Relaxed surfaces of SbSr3NaO6 (C2/c)

Miller indices refer to the conventional cell with roughly a = 9.8 Å, b = 9.7 Å, c = 6.9 Å, beta = 89.6°. A slab's termination, or an adsorbate's site, needn't be the most stable one. Unless it was free, the lattice is the bulk crystal's, which may come from another functional.

A (11-1) slab (6 Na, 36 O, 6 Sb and 18 Sr atoms), relaxed in r2SCAN:
66
Lattice="6.9564 0 0 -0.2029 9.821 0 0 0 28.8674" pbc="T T F"
Sr 6.142 0.779 8
Na 4.647 4.052 8.02
O 6.362 5.968 7.991
O 3.769 8.725 7.955
Sr 1.544 7.36 8.357
O 4.017 1.731 8.588
O 6.644 3.095 8.628
O 1.459 0.101 8.859
O 1.951 5.057 9.026
Sr 1.938 2.649 9.319
Sb 3.444 0.018 9.494
Sb -0.004 4.906 9.546
Sr 4.871 7.182 9.534
O 5.063 4.822 10.245
O 5.202 9.706 10.157
O 0.172 6.698 10.542
O 2.796 8.187 10.518
Sr 5.2 2.436 11.033
O 2.903 1.159 11.06
O 0.556 3.818 11.165
Sr 0.559 9.149 11.289
Na 2.665 5.431 11.39
Na 4.287 9.117 12.519
Sr 6.199 5.598 12.68
O 6.389 1.069 12.842
O 3.905 3.644 12.881
Sr 1.67 2.468 13.004
O 3.93 6.471 13.358
O 6.591 8.053 13.399
O 1.924 0.081 13.763
O 1.503 5.021 13.827
Sr 1.93 7.525 14.23
Sb 3.433 4.865 14.434
Sb -0.146 9.776 14.434
Sr 4.937 2.206 14.637
O 5.363 4.709 15.041
O 4.943 9.649 15.105
O 0.276 1.677 15.469
O 2.937 3.26 15.509
Sr 5.197 7.262 15.864
O 2.962 6.086 15.986
O 0.477 8.662 16.025
Sr 0.668 4.132 16.188
Na 2.58 0.614 16.348
Na 4.202 4.299 17.478
Sr 6.307 0.581 17.578
O 6.311 5.912 17.703
Sr 1.666 7.294 17.835
O 3.963 8.571 17.807
O 4.071 1.544 18.349
O 6.694 3.032 18.326
O 1.803 4.908 18.622
O 1.664 0.025 18.711
Sr 1.995 2.548 19.334
Sb -0.086 4.824 19.321
Sb 3.423 9.712 19.373
Sr 4.928 7.082 19.549
O 4.915 4.673 19.841
O 5.408 9.63 20.008
O 0.222 6.635 20.239
O 2.849 7.999 20.279
Sr 5.322 2.37 20.51
Na 2.22 5.678 20.847
O 3.098 1.005 20.912
O 0.505 3.762 20.877
Sr 0.725 8.951 20.867

A (010) slab (6 Na, 36 O, 6 Sb and 18 Sr atoms), relaxed in r2SCAN:
66
Lattice="6.8904 0 0 0.0907 9.9485 0 0 0 28.5846" pbc="T T F"
O 0.655 3.325 7.717
O 2.881 6.623 7.717
Sr 2.648 1.66 7.93
Sr 0.888 8.289 7.93
Na 5.213 4.974 8.386
O 0.402 0.631 8.613
O 3.134 9.318 8.613
O 4.898 2.408 8.814
O 5.529 7.54 8.814
Sr 1.768 4.974 9.083
Sb 6.867 2.483 9.342
Sb 3.559 7.466 9.342
Sr 5.168 0 9.708
O 1.94 2.618 10.044
O 1.596 7.33 10.044
O 6.565 4.284 10.278
O 3.861 5.665 10.278
Na 1.723 0 10.74
O 6.357 1.611 11.07
O 4.069 8.337 11.07
Sr 4.216 3.212 11.164
Sr 6.21 6.737 11.164
Sr 0.772 3.223 12.499
Sr 2.764 6.725 12.499
O 3.06 1.468 12.623
O 0.476 8.48 12.623
Na 5.168 0 13.088
O 3.136 4.238 13.284
O 0.4 5.71 13.284
O 5.415 2.632 13.773
O 5.011 7.317 13.773
Sr 1.723 0 14.03
Sb 3.468 2.487 14.292
Sb 0.068 7.461 14.292
Sr 5.213 4.974 14.555
O 1.521 2.343 14.812
O 2.015 7.606 14.812
O 3.8 0.736 15.301
O 6.626 9.213 15.301
Na 1.768 4.974 15.496
O 3.876 3.506 15.962
O 6.55 6.442 15.962
Sr 6.164 1.751 16.085
Sr 4.263 8.197 16.085
Sr 2.719 1.763 17.421
Sr 0.816 8.186 17.421
O 0.579 3.363 17.515
O 2.957 6.586 17.515
Na 5.213 4.974 17.845
O 0.371 0.691 18.307
O 3.165 9.258 18.307
O 4.996 2.356 18.54
O 5.43 7.592 18.54
Sr 1.768 4.974 18.877
Sb 0.069 2.492 19.243
Sb 3.467 7.457 19.243
Sr 5.168 0 19.501
O 2.038 2.566 19.77
O 1.498 7.383 19.77
O 6.534 4.344 19.972
O 3.892 5.605 19.972
Na 1.723 0 20.198
Sr 4.288 3.314 20.654
Sr 6.139 6.634 20.654
O 6.281 1.649 20.867
O 4.145 8.299 20.867

A (10-1) slab (8 Na, 48 O, 8 Sb and 24 Sr atoms), relaxed in r2SCAN:
88
Lattice="9.7255 0 0 0 12.1536 0 0 0 26.8387" pbc="T T F"
O 1.515 2.913 7.861
O 3.348 8.99 7.861
Sr 2.823 0.976 7.996
Sr 2.04 7.053 7.996
O 3.483 5.211 8.06
O 1.38 11.287 8.06
Sr 9.186 3.151 9.16
Sb 2.43 4.003 9.228
O 0.814 5.26 9.217
Sr 5.403 9.228 9.16
Sb 2.433 10.08 9.228
O 4.049 11.337 9.217
O 4.055 2.751 9.403
O 0.807 8.828 9.403
Na 5.525 0.83 9.633
Sr 5.29 5.02 9.615
Na 9.063 6.907 9.633
Sr 9.298 11.097 9.615
O 7.735 4.732 10.409
O 6.854 10.808 10.409
O 8.169 1.21 10.574
O 1.364 2.865 10.595
O 6.419 7.287 10.574
O 3.498 8.942 10.595
O 3.121 5.064 10.818
O 1.742 11.141 10.818
O 5.587 0.945 11.845
O 9.001 7.022 11.845
Na 3.507 2.743 11.879
Sr 0.841 5.021 11.879
Na 1.356 8.819 11.879
Sr 4.022 11.098 11.879
Sr 6.891 2.988 12.044
Sb 7.306 6.012 11.96
Sr 7.697 9.065 12.044
Sb 7.283 12.089 11.96
Sr 0.747 1.015 12.142
Sr 4.116 7.092 12.142
O 5.604 5.046 12.179
O 8.984 11.123 12.179
O 8.238 4.744 13.219
O 6.35 10.821 13.219
O 2.965 0.649 13.398
O 7.828 1.19 13.441
O 1.898 6.725 13.398
O 6.761 7.267 13.441
O 1.488 3.172 13.62
O 3.375 9.249 13.62
Sr 5.61 0.824 14.696
O 4.122 2.87 14.66
Sr 8.978 6.901 14.696
O 0.741 8.947 14.66
Sr 2.834 4.928 14.794
Sr 2.028 11.005 14.794
Sb 2.42 1.903 14.878
Sb 2.443 7.98 14.878
O 0.724 0.894 14.993
Sr 8.885 2.895 14.96
Na 6.219 5.173 14.959
O 4.139 6.971 14.993
Sr 5.703 8.972 14.96
Na 8.369 11.25 14.959
O 6.604 2.852 16.021
O 7.984 8.929 16.021
O 8.361 5.051 16.243
O 6.227 11.127 16.243
O 3.306 0.629 16.265
O 1.556 6.706 16.265
O 1.991 3.184 16.429
O 2.872 9.261 16.429
Na 0.662 1.009 17.206
Sr 4.435 2.896 17.224
Na 4.201 7.086 17.206
Sr 0.427 8.973 17.224
O 5.67 5.165 17.436
O 8.918 11.242 17.436
O 8.911 2.656 17.622
Sb 7.296 3.913 17.611
O 5.677 8.733 17.622
Sb 7.293 9.99 17.611
Sr 0.54 4.765 17.679
Sr 4.323 10.841 17.679
Sr 7.685 0.863 18.843
O 6.243 2.705 18.779
Sr 6.903 6.939 18.843
O 8.345 8.782 18.779
O 8.21 5.003 18.978
O 6.378 11.08 18.978

A (110) slab (4 Na, 24 O, 4 Sb and 12 Sr atoms), relaxed in r2SCAN with the first 16 atoms held:
44
Lattice="6.8904 0 0 0.0453 6.9563 0 0 0 28.76" pbc="T T F"
O 4.918 2.831 11.848
Sb 6.868 3.32 12.082
O 1.927 3.81 12.316
O 0.316 1.391 12.643
Sr 4.158 5.081 12.78
O 3.039 0.368 13.643
Sr 0.713 6.062 13.784
O 6.492 3.82 13.974
Sr 5.122 1.82 14.106
Na 1.677 2.357 14.654
O 3.047 4.839 15.017
O 5.373 6.497 15.065
Sb 3.423 6.72 15.559
O 3.753 1.644 16.102
O 1.473 6.943 16.054
Na 5.122 4.126 16.464
Na 2.057 2.262 8.31
O 2.818 4.65 8.567
O 5.321 5.799 8.637
O 4.031 1.353 8.91
Sb 3.523 6.413 9.053
Sr 0.559 4.984 9.243
O 1.617 0.182 9.261
Na 4.677 3.513 9.327
O 0.328 2.784 10.179
Sr 6.074 0.62 10.393
O 3.837 6.47 10.947
Sr 2.622 1.618 11.369
O 6.503 5.241 11.625
Sr 1.663 4.632 16.958
Sr 6.105 0.437 17.265
O 0.481 2.565 17.476
O 3.753 6.111 17.483
Sr 2.684 1.441 18.307
O 6.563 5.129 18.488
O 4.883 2.697 18.858
Sb 6.842 3.204 19.262
O 1.884 3.805 19.547
Sr 4.2 5.029 19.561
O 0.077 1.286 19.976
O 3.189 0.077 20.486
Sr 0.975 6.022 20.529
O 6.158 3.964 20.975
Sr 4.786 1.721 21.053
